Relaxed structures from a DFT study of these cases:
- an O vacancy with added N near the interface of amorphous HfO2 on amorphous InGa3Zn2O8
- an O vacancy near the interface of amorphous HfO2 on amorphous InGa3Zn2O8

They can include metastable forms and reference structures, such as a clean host or a free molecule. Learned potentials proposed many of the starting structures, and made any amorphous part.

A periodic cell (Ga30Hf40In10NO159Zn20, charge +1), relaxed in r2SCAN:
260
Lattice="11 0 0 0 11 0 0 0 25.96" pbc="T T T"
O 6.306 8.397 0.009
Ga 0.877 4.851 0.2
O 0.635 1.326 0.367
Ga 1.828 9.353 0.555
O 4.527 5.742 0.722
O 4.296 10.98 0.657
O 0.555 8.045 0.818
O 10.288 5.835 0.946
O 3.465 8.456 0.912
Zn 4.781 1.882 0.987
In 9.743 2.435 1.091
O 7.713 9.957 1.33
Zn 7.297 0.849 1.729
O 1.846 5.505 1.686
O 7.189 5.864 1.71
Zn 7.093 7.969 1.794
In 9.801 9.807 1.838
O 1.049 10.361 1.935
Ga 1.412 1.289 2.122
O 6.237 2.607 2.138
Zn 5.736 4.561 2.089
Ga 4.517 9.767 2.095
O 3.167 2.018 2.168
Ga 0.522 6.772 2.277
O 9.05 7.774 2.334
O 0.598 3.028 2.376
O 9.354 0.856 2.467
Ga 8.905 5.602 2.53
In 3.483 6.757 2.467
O 8.903 3.717 2.551
Zn 2.641 3.83 2.692
O 5.245 8.068 2.86
O 5.785 0.047 2.983
O 1.726 7.854 3.159
O 4.257 4.878 3.363
O 3.359 10.164 3.476
Zn 7.57 2.854 3.631
O 10.6 5.79 3.561
Zn 4.07 1.008 3.698
Ga 1.523 9.662 3.731
Ga 0.177 4.061 3.885
O 10.322 9.63 3.99
O 1.193 0.754 4.057
O 8.177 6.036 4.286
In 10.104 0.789 4.498
In 9.074 7.932 4.492
Ga 6.76 10.636 4.468
O 1.912 4.25 4.562
Ga 5.475 7.857 4.713
O 7.119 8.871 4.688
O 8.039 0.959 4.93
O 3.494 6.868 4.857
O 10.247 2.955 5.027
O 6.622 3.535 5.107
Ga 3.489 5.016 5.153
O 3.707 1.986 5.252
Ga 7.231 5.168 5.558
O 1.644 9.306 5.588
O 5.913 6.418 5.732
O 5.887 0.229 5.975
In 1.929 1.261 6.004
Ga 2.772 7.997 6.097
Zn 5.093 2.87 6.187
O 4.584 8.667 6.33
O 10.85 0.315 6.534
O 9.747 7.879 6.458
Zn 0.026 9.299 6.649
Ga 7.491 1.09 6.762
Ga 10.442 3.379 6.8
O 4.098 4.51 6.832
Ga 4.754 10.356 7.098
O 1.062 2.648 7.317
O 7.967 5.146 7.272
O 10.546 5.128 7.28
O 3.056 0.024 7.374
Zn 5.651 7.211 7.427
O 6.339 2.284 7.59
O 9.108 2.283 7.577
Ga 9.138 6.58 7.616
O 2.049 7.39 7.676
O 8.346 10.734 7.778
Ga 9.98 0.591 8.191
Zn 0.949 5.851 8.244
O 7.426 7.597 8.229
O 0.395 9.8 8.631
O 5.807 10.333 8.594
In 7.711 3.577 8.698
Ga 4.234 4.647 8.751
Ga 7.465 9.377 8.825
O 4.558 6.645 8.915
Ga 2.198 10.337 8.859
Zn 1.761 2.645 9.027
O 3.775 2.857 9.131
Zn 5.546 1.469 9.18
O 10.216 6.875 9.216
Ga 2.849 7.382 9.41
O 6.018 4.599 9.527
O 3.459 9.162 9.507
O 2.377 5.452 9.581
O 1.962 0.758 9.957
O 10.011 0.974 10.023
Ga 10.714 8.673 9.985
O 7.222 2.032 10.128
O 8.938 9.338 10.108
In 6.39 6.575 10.169
O 8.858 4.158 10.466
O 6.421 8.753 10.478
O 1.346 7.833 10.582
Ga 4.867 9.82 10.626
O 4.865 0.636 10.737
Ga 9.599 5.84 10.699
O 1.2 3.131 10.803
Ga 8.39 0.866 10.924
In 3.381 1.996 11.129
Zn 0.567 0.402 11.192
O 8.209 6.857 11.212
Ga 1.904 4.846 11.377
Zn 7.416 3.435 11.674
O 3.548 4.005 11.721
O 0.025 5.269 11.697
Ga 7.95 8.777 11.665
O 0.044 9.574 11.834
O 5.333 6.448 11.964
In 10.446 3.043 12.101
O 7.656 10.673 12.132
O 4.433 9.21 12.308
O 8.586 1.983 12.449
Ga 1.119 8.026 12.469
Ga 4.865 4.848 12.582
O 2.108 6.316 12.801
O 2.971 0.964 12.855
O 0.203 1.2 12.948
Zn 5.694 7.973 13.134
N 6.291 3.726 13.212
O 10.586 7.373 13.385
O 7.579 8.303 13.394
Zn 10.324 10.376 13.448
O 1.308 3.662 13.486
Zn 3.454 10.186 13.54
O 5.879 2.378 13.813
O 9.662 4.184 13.763
Hf 7.432 0.818 13.922
Hf 0.227 5.474 13.858
O 2.07 8.621 14.035
Hf 1.843 1.898 14.166
O 4.257 5.262 14.377
Zn 8.97 7.552 14.51
Hf 3.128 6.951 14.669
O 8.814 10.683 14.706
O 4.884 8.002 14.912
O 0.225 10.498 15.138
Hf 5.308 3.851 15.232
O 5.953 10.884 15.169
O 8.453 2.147 15.287
O 1.619 5.724 15.343
O 2.916 10.826 15.313
O 3.45 2.584 15.501
O 9.972 5.936 15.573
Hf 8.858 4.156 15.692
O 7.023 4.994 15.679
O 0.709 1.879 15.865
Hf 9.913 0.843 16.071
O 7.972 7.953 16.128
Hf 1.476 9.423 16.173
Hf 6.158 8.832 16.317
Hf 4.446 0.573 16.419
O 2.681 7.702 16.58
O 10.909 8.072 16.79
O 10.914 4.027 16.935
Hf 0.544 6.136 17.022
Hf 1.822 2.962 17.231
O 5.248 4.029 17.212
O 4.651 9.815 17.429
O 5.495 7.302 17.544
O 9.93 10.412 17.533
O 5.945 1.24 17.66
O 8.405 4.312 17.679
Hf 6.779 5.607 17.834
Hf 9.042 8.525 17.798
O 9.52 1.855 17.854
O 2.058 10.231 17.855
O 3.429 1.799 17.955
O 2.096 4.831 17.992
O 7.287 9.674 17.956
Hf 3.635 8.073 18.411
O 0.983 1.873 18.695
O 8.173 6.852 18.687
Hf 10.036 3.657 18.843
Hf 5.254 2.839 18.879
O 10.715 5.763 18.869
O 1.662 7.58 19.038
Hf 10.131 0.492 19.24
Hf 6.534 0.07 19.336
Hf 2.673 0.478 19.42
O 6.089 4.75 19.497
O 3.836 6.42 19.599
O 10.079 8.418 19.574
O 6.963 2.121 19.826
Hf 1.765 5.66 19.906
O 4.667 0.955 20.023
O 3.443 9.467 19.988
O 8.439 10.832 20.141
O 8.824 4.528 20.208
O 0.789 10.763 20.194
O 0.695 3.968 20.339
Hf 9.427 6.477 20.439
O 9.833 2.125 20.471
O 4.141 3.451 20.46
Hf 0.858 8.756 20.56
O 6.201 9.815 20.967
O 2.353 1.623 21.165
Hf 4.736 5.337 21.187
Hf 7.643 3.297 21.324
O 0.376 6.776 21.279
O 8.063 7.691 21.332
Hf 0.545 2.36 21.53
O 2.665 5.626 21.72
Hf 8.144 9.631 21.846
Hf 4.401 9.066 21.852
O 6.624 4.91 22.018
O 5.306 7.203 21.982
O 10.289 9.462 21.967
Hf 4.203 2.039 22.054
O 2.311 8.447 22.073
O 9.113 5.672 22.437
O 6.224 2.159 22.507
O 4.213 10.974 22.517
O 4.233 4.003 22.917
O 8.704 2.828 22.974
Hf 7.249 6.676 22.953
O 0.471 3.507 23.139
Hf 1.655 6.778 23.078
O 0.434 0.955 23.227
O 7.239 8.708 23.511
O 8.701 10.772 23.509
Hf 10.699 10.172 23.779
Hf 9.645 4.413 23.913
O 3.178 1.722 24.031
O 0.365 8.215 23.968
O 4.293 8.924 24
Hf 7.108 2.201 24.417
O 3.119 6.376 24.397
O 0.332 5.799 24.508
O 5.813 5.983 24.465
Hf 3.929 10.859 24.559
O 6.074 0.308 24.674
Hf 1.269 2.195 24.664
O 8.524 6.521 24.711
Hf 4.15 4.495 24.816
O 1.922 10.287 24.947
O 8.034 3.916 25.106
Hf 7.515 9.978 25.169
O 5.425 3.003 25.404
Hf 10.217 7.361 25.398
Hf 4.652 7.471 25.363
O 10.683 3.501 25.534
O 2.338 3.832 25.478
O 9.626 9.412 25.517
Zn 7.207 5.49 25.815
O 8.209 1.256 25.884

A periodic cell (Ga30Hf40In10NO159Zn20, charge +1), relaxed in r2SCAN:
260
Lattice="11 0 0 0 11 0 0 0 25.96" pbc="T T T"
O 6.311 8.382 0.014
Ga 0.883 4.838 0.201
O 0.627 1.316 0.367
Ga 1.825 9.342 0.554
O 4.526 5.735 0.74
O 4.296 10.982 0.661
O 0.554 8.034 0.824
O 3.466 8.452 0.912
Zn 4.771 1.884 0.985
O 10.286 5.826 0.956
In 9.729 2.436 1.086
O 7.699 9.95 1.339
Zn 7.281 0.844 1.729
O 1.845 5.498 1.691
O 7.19 5.862 1.709
Zn 7.093 7.959 1.788
In 9.799 9.806 1.83
O 1.049 10.357 1.935
Ga 1.404 1.291 2.115
Zn 5.716 4.571 2.076
Ga 4.513 9.769 2.094
O 3.16 2.022 2.173
O 6.221 2.616 2.151
Ga 0.522 6.765 2.279
O 9.037 7.776 2.337
O 0.588 3.028 2.376
O 9.339 0.854 2.465
Ga 8.904 5.602 2.532
In 3.48 6.762 2.463
O 8.895 3.716 2.557
Zn 2.641 3.834 2.699
O 5.243 8.075 2.86
O 5.782 0.057 2.989
O 1.721 7.853 3.164
O 4.251 4.893 3.38
O 3.358 10.165 3.48
Zn 7.553 2.864 3.636
O 10.595 5.793 3.567
Zn 4.061 1.013 3.699
Ga 1.518 9.665 3.726
Ga 0.169 4.062 3.882
O 10.309 9.638 3.986
O 1.179 0.761 4.053
O 8.172 6.044 4.289
In 10.089 0.798 4.492
In 9.059 7.946 4.491
Ga 6.751 10.652 4.482
O 1.903 4.253 4.566
Ga 5.456 7.879 4.713
O 7.105 8.887 4.704
O 8.026 0.98 4.934
O 3.479 6.896 4.873
O 10.235 2.966 5.029
O 6.627 3.537 5.137
Ga 3.469 5.045 5.158
O 3.698 1.978 5.263
Ga 7.216 5.188 5.559
O 1.629 9.339 5.588
O 5.894 6.433 5.724
O 5.88 0.257 5.989
In 1.904 1.268 6
Ga 2.757 8.032 6.105
Zn 5.069 2.897 6.184
O 4.572 8.703 6.335
O 10.815 0.339 6.538
O 9.736 7.905 6.456
Zn 0.011 9.328 6.651
Ga 7.476 1.132 6.764
Ga 10.424 3.402 6.798
O 4.075 4.529 6.836
Ga 4.733 10.394 7.106
O 1.043 2.663 7.307
O 10.519 5.148 7.298
O 7.936 5.193 7.282
O 3.029 0.048 7.386
Zn 5.643 7.243 7.411
O 6.313 2.318 7.607
O 9.077 2.318 7.582
Ga 9.111 6.623 7.619
O 2.015 7.447 7.684
O 8.313 10.772 7.79
Ga 9.951 0.615 8.206
Zn 0.919 5.896 8.249
O 7.399 7.654 8.222
O 0.361 9.853 8.643
O 5.768 10.405 8.62
In 7.684 3.623 8.697
Ga 4.199 4.691 8.757
Ga 7.438 9.425 8.836
O 4.53 6.69 8.888
Ga 2.173 10.368 8.876
Zn 1.749 2.68 9.008
O 3.768 2.88 9.127
Zn 5.484 1.553 9.189
O 10.181 6.915 9.214
Ga 2.829 7.42 9.413
O 5.99 4.651 9.529
O 3.439 9.204 9.539
O 2.361 5.486 9.565
O 1.936 0.797 9.965
O 9.938 1.023 10.039
Ga 10.693 8.711 9.995
O 8.918 9.372 10.122
O 7.159 2.09 10.161
In 6.335 6.64 10.163
O 8.825 4.17 10.482
O 6.402 8.816 10.471
O 1.326 7.87 10.571
Ga 4.861 9.895 10.617
O 4.825 0.716 10.749
Ga 9.55 5.878 10.691
O 1.19 3.173 10.776
Ga 8.327 0.901 10.979
In 3.317 2.063 11.149
Zn 0.512 0.456 11.173
O 8.151 6.883 11.19
Ga 1.871 4.889 11.385
Zn 7.356 3.479 11.662
O 3.56 4.09 11.66
O 10.984 5.323 11.662
Ga 7.926 8.824 11.671
O 0.045 9.621 11.825
O 5.18 6.639 11.912
In 10.392 3.089 12.078
O 7.597 10.699 12.171
O 4.471 9.373 12.344
O 8.515 2.019 12.484
Ga 4.833 5 12.549
Ga 1.122 8.079 12.465
O 2.075 6.363 12.774
O 2.994 1.078 12.925
O 0.175 1.261 12.922
N 6.242 3.878 13.109
Zn 5.672 8.083 13.158
O 1.252 3.753 13.37
O 10.574 7.442 13.379
O 7.575 8.275 13.376
Zn 10.35 10.433 13.45
Zn 3.419 10.273 13.579
O 9.618 4.239 13.726
Hf 0.188 5.536 13.839
Hf 7.409 0.845 14.046
O 2.114 8.665 14.009
Hf 1.8 2.045 14.164
O 4.225 5.269 14.323
Zn 8.984 7.597 14.529
Hf 3.13 6.937 14.652
O 8.842 10.694 14.696
O 5.689 1.872 14.846
O 4.896 7.925 14.925
O 0.273 10.502 15.136
Hf 5.279 3.81 15.225
O 6.149 10.491 15.219
O 8.526 2.14 15.296
O 1.598 5.73 15.305
O 3.023 10.854 15.395
O 3.182 2.874 15.499
O 7.024 4.922 15.581
O 9.989 5.935 15.573
Hf 8.884 4.154 15.68
O 0.678 1.906 15.839
Hf 9.949 0.823 16.088
O 8.007 7.877 16.155
Hf 1.534 9.422 16.163
Hf 4.715 0.585 16.276
Hf 6.177 8.743 16.358
O 2.683 7.67 16.567
O 10.946 8.074 16.776
O 10.943 4.033 16.945
Hf 0.593 6.143 17.025
Hf 1.872 2.976 17.195
O 5.295 3.979 17.204
O 4.725 9.783 17.449
O 9.944 10.389 17.544
O 5.461 7.2 17.584
O 6.038 1.172 17.699
O 8.402 4.299 17.653
Hf 9.077 8.486 17.811
O 3.506 1.771 17.867
O 9.556 1.844 17.865
Hf 6.774 5.578 17.861
O 2.092 10.097 17.902
O 2.133 4.845 17.982
O 7.331 9.592 18.01
Hf 3.644 8.08 18.403
O 1.052 1.778 18.652
O 8.179 6.818 18.711
Hf 10.052 3.648 18.83
Hf 5.275 2.781 18.872
O 10.725 5.754 18.864
O 1.67 7.548 19.03
Hf 10.163 0.469 19.247
Hf 6.559 0.008 19.349
Hf 2.696 0.471 19.346
O 6.098 4.723 19.507
O 3.834 6.416 19.637
O 10.102 8.392 19.587
O 6.975 2.09 19.852
Hf 1.784 5.642 19.904
O 4.678 0.927 20.01
O 3.459 9.431 20.011
O 8.835 4.502 20.198
O 0.816 10.739 20.197
O 8.464 10.811 20.16
O 0.724 3.927 20.295
O 4.161 3.423 20.449
Hf 9.444 6.456 20.437
O 9.87 2.105 20.468
Hf 0.897 8.74 20.549
O 6.22 9.782 20.998
O 2.375 1.591 21.145
Hf 4.735 5.314 21.185
Hf 7.651 3.281 21.324
O 0.394 6.752 21.282
O 8.085 7.671 21.348
Hf 0.578 2.337 21.517
O 2.664 5.583 21.734
Hf 4.412 9.042 21.851
Hf 8.171 9.611 21.855
Hf 4.211 2.006 22.034
O 6.627 4.889 22.023
O 5.318 7.177 22.001
O 10.313 9.448 21.975
O 2.318 8.421 22.088
O 9.119 5.636 22.431
O 6.229 2.14 22.517
O 4.225 10.951 22.522
O 4.236 3.972 22.914
Hf 7.253 6.654 22.948
O 8.703 2.805 22.983
O 0.478 3.489 23.132
Hf 1.657 6.754 23.073
O 0.448 0.939 23.224
O 7.256 8.686 23.525
O 8.715 10.755 23.522
Hf 10.717 10.157 23.781
Hf 9.652 4.388 23.91
O 3.18 1.704 24.03
O 0.37 8.196 23.98
O 4.296 8.908 24.011
Hf 7.106 2.185 24.415
O 3.126 6.355 24.402
O 0.337 5.782 24.515
O 5.817 5.959 24.479
Hf 3.934 10.845 24.556
O 6.078 0.291 24.677
Hf 1.273 2.181 24.66
O 8.534 6.491 24.706
Hf 4.151 4.476 24.8
O 1.921 10.276 24.948
O 8.049 3.887 25.123
Hf 7.52 9.962 25.164
O 5.429 2.993 25.408
Hf 10.218 7.344 25.398
Hf 4.654 7.451 25.361
O 10.691 3.489 25.536
O 2.344 3.815 25.485
O 9.628 9.398 25.533
Zn 7.218 5.465 25.815
O 8.199 1.237 25.9

A periodic cell (Ga30Hf40In10NO159Zn20, charge +3), relaxed in r2SCAN:
260
Lattice="11 0 0 0 11 0 0 0 25.96" pbc="T T T"
O 6.364 8.236 0.015
Ga 0.882 4.805 0.208
O 0.601 1.239 0.363
Ga 1.847 9.246 0.578
O 4.539 5.651 0.686
O 4.343 10.914 0.669
O 0.666 7.853 0.752
O 10.261 5.751 0.946
O 3.508 8.384 0.933
Zn 4.784 1.84 0.97
In 9.741 2.364 1.11
O 7.645 9.897 1.368
Zn 7.267 0.803 1.746
O 1.847 5.422 1.713
O 7.218 5.792 1.662
Zn 7.095 7.882 1.839
In 9.754 9.768 1.888
O 1.014 10.256 1.924
Ga 1.401 1.204 2.117
O 3.157 1.945 2.148
O 6.213 2.556 2.138
Zn 5.746 4.513 2.075
Ga 4.537 9.704 2.125
Ga 0.522 6.699 2.289
O 9.079 7.723 2.329
O 0.595 2.945 2.388
O 9.327 0.794 2.498
Ga 8.905 5.507 2.534
In 3.478 6.694 2.491
O 8.884 3.634 2.559
Zn 2.661 3.756 2.707
O 5.255 7.992 2.887
O 5.777 10.993 3.027
O 1.71 7.787 3.18
O 4.275 4.83 3.369
O 3.34 10.102 3.466
Zn 7.551 2.782 3.638
O 10.591 5.709 3.563
Zn 4.068 0.953 3.684
Ga 1.504 9.598 3.734
Ga 0.205 3.99 3.897
O 1.181 0.668 4.044
O 10.319 9.569 4.025
O 8.146 5.985 4.266
In 10.097 0.74 4.516
In 9.086 7.859 4.496
Ga 6.764 10.569 4.5
O 1.937 4.203 4.573
Ga 5.495 7.783 4.742
O 7.131 8.802 4.703
O 3.502 6.81 4.875
O 8.036 0.897 4.958
O 10.268 2.891 5.037
O 6.616 3.476 5.112
Ga 3.517 4.957 5.181
O 3.707 1.898 5.258
Ga 7.23 5.106 5.558
O 1.663 9.283 5.609
O 5.909 6.347 5.772
O 5.905 0.147 6.024
In 1.943 1.116 5.992
Ga 2.795 7.966 6.096
Zn 5.095 2.787 6.179
O 4.61 8.584 6.378
O 10.841 0.244 6.549
O 9.752 7.817 6.466
Zn 0.025 9.245 6.657
Ga 7.498 1.026 6.786
Ga 10.495 3.297 6.808
O 4.12 4.429 6.881
Ga 4.781 10.266 7.14
O 1.119 2.555 7.285
O 7.92 5.128 7.298
O 10.513 5.052 7.291
O 3.09 10.957 7.425
Zn 5.684 7.117 7.484
O 6.348 2.243 7.591
O 9.132 2.224 7.577
Ga 9.117 6.545 7.635
O 2.088 7.359 7.688
O 8.345 10.675 7.835
Zn 0.961 5.826 8.116
Ga 9.979 0.541 8.206
O 7.422 7.541 8.321
In 7.753 3.527 8.673
O 0.436 9.784 8.668
O 5.815 10.272 8.659
Ga 4.26 4.553 8.807
Ga 7.485 9.319 8.897
Ga 2.248 10.248 8.91
Zn 1.894 2.428 8.958
O 4.607 6.514 9.003
Zn 5.553 1.331 9.156
O 3.851 2.756 9.217
O 10.232 6.882 9.193
Ga 2.866 7.295 9.423
O 2.361 5.351 9.473
O 3.516 9.066 9.545
O 6.082 4.46 9.757
O 2.124 0.682 10.025
O 9.989 0.955 10.039
O 7.227 1.931 10.045
Ga 10.773 8.658 10.02
O 8.987 9.261 10.17
In 6.369 6.499 10.336
O 8.885 4.169 10.418
O 0.978 2.975 10.601
Ga 9.599 5.867 10.644
O 1.389 7.788 10.611
O 6.437 8.718 10.603
Ga 4.856 9.754 10.724
O 5.001 0.575 10.86
Ga 8.377 0.847 10.951
Ga 1.747 4.56 11.098
Zn 0.598 0.54 11.153
In 3.515 1.913 11.235
O 8.219 6.816 11.322
Zn 6.884 3.325 11.473
O 3.473 4.026 11.622
O 0.104 5.329 11.584
Ga 8.001 8.738 11.739
In 10.184 3.107 11.864
O 0.256 9.695 11.869
O 5.296 6.371 12.117
O 7.933 10.622 12.239
O 8.338 2.108 12.406
O 4.327 9.181 12.397
Ga 1.247 8.122 12.489
Ga 3.998 5.317 12.765
O 0.066 1.423 12.857
O 2.328 6.443 12.949
O 2.887 0.972 12.957
O 10.646 7.425 13.233
Zn 5.628 7.949 13.196
N 5.939 3.436 13.291
O 1.389 3.815 13.309
O 7.513 8.341 13.484
Zn 10.604 10.511 13.494
O 9.696 4.226 13.622
Hf 0.243 5.534 13.716
Zn 3.415 10.215 13.669
Hf 7.696 0.817 13.976
O 5.973 2.161 13.969
Hf 1.667 2.039 14.106
O 6.831 4.255 14.104
O 1.966 8.713 14.205
Zn 8.94 7.639 14.45
O 4.117 5.362 14.609
O 9.208 10.754 14.813
Hf 3.021 7.077 14.949
O 0.813 0.147 15.046
O 4.876 8.024 15.021
O 6.234 10.838 15.117
O 8.662 2.205 15.272
O 3.46 2.486 15.35
Hf 8.594 4.243 15.335
O 9.684 6.063 15.278
O 1.388 5.814 15.419
Hf 5.238 3.867 15.466
O 3.376 10.52 15.592
O 0.76 2.538 15.925
Hf 10.216 1.12 16.126
Hf 4.724 0.852 16.22
Hf 6.053 9.087 16.23
O 7.78 8.157 16.348
Hf 1.431 9.626 16.317
O 6.911 5.061 16.401
O 2.626 7.886 16.731
O 10.851 8.052 16.686
O 5.964 2.408 16.782
Hf 0.036 6.009 16.904
O 9.832 4.309 17.002
Hf 2.356 3.118 17.154
O 4.165 4.22 17.245
O 10.636 10.481 17.338
O 5.469 10.533 17.674
O 5.365 7.797 17.78
Hf 9.229 8.768 17.753
O 3.702 1.693 17.876
Hf 6.689 6.283 17.94
O 9.692 1.802 17.951
O 1.461 4.742 17.957
O 2.355 10.136 17.988
O 8.124 10.398 18.222
O 1.355 2.104 18.624
Hf 3.418 8.232 18.6
Hf 5.286 3.083 18.718
O 8.355 7.048 18.689
Hf 10.455 3.525 18.865
O 10.702 5.958 18.931
O 5.971 5 19.21
Hf 9.879 0.279 19.323
O 1.545 7.785 19.262
Hf 2.724 0.616 19.4
Hf 6.537 0.108 19.53
O 3.626 6.396 19.526
O 6.956 2.23 19.622
O 10.033 9.023 19.583
O 8.829 4.378 19.796
Hf 1.622 5.788 19.915
O 4.737 1.035 20.038
O 3.498 9.579 20.134
O 0.774 10.945 20.202
O 9.96 2.074 20.429
O 4.179 3.491 20.357
O 0.683 4.01 20.48
Hf 9.404 6.268 20.461
O 8.315 0.118 20.642
Hf 0.797 8.954 20.744
O 6.233 9.708 20.968
Hf 4.608 5.337 21.147
O 2.44 1.65 21.21
Hf 7.791 3.266 21.279
O 0.247 6.843 21.331
O 8.195 7.594 21.39
Hf 0.592 2.233 21.587
O 2.584 5.663 21.715
O 6.574 4.854 21.77
O 5.295 7.16 21.935
Hf 4.424 9.072 21.929
Hf 4.289 2.045 22.028
Hf 8.183 9.567 21.965
O 10.309 9.499 22.104
O 8.987 5.232 22.218
O 2.294 8.485 22.153
O 6.317 2.151 22.412
O 4.304 10.987 22.553
O 4.227 3.999 22.858
Hf 7.187 6.553 22.877
O 8.76 2.683 22.977
Hf 1.64 6.781 23.127
O 0.497 3.416 23.177
O 0.478 0.88 23.257
O 7.208 8.599 23.524
O 8.705 10.68 23.652
Hf 9.657 4.312 23.924
O 0.329 8.182 24.029
O 4.31 8.896 24.047
Hf 10.728 10.148 23.953
O 3.205 1.701 24.061
Hf 7.162 2.092 24.385
O 5.829 5.898 24.411
O 3.134 6.336 24.384
O 0.323 5.74 24.493
O 8.607 6.337 24.512
Hf 3.942 10.842 24.593
O 6.092 0.237 24.669
Hf 1.293 2.156 24.694
Hf 4.163 4.416 24.803
O 1.927 10.226 24.986
O 8.033 3.822 25.078
Hf 7.484 9.883 25.224
O 5.443 2.925 25.347
Hf 10.188 7.278 25.433
Hf 4.665 7.396 25.376
O 2.349 3.798 25.489
O 10.69 3.442 25.555
O 9.612 9.309 25.633
Zn 7.239 5.429 25.763
O 8.207 1.198 25.921
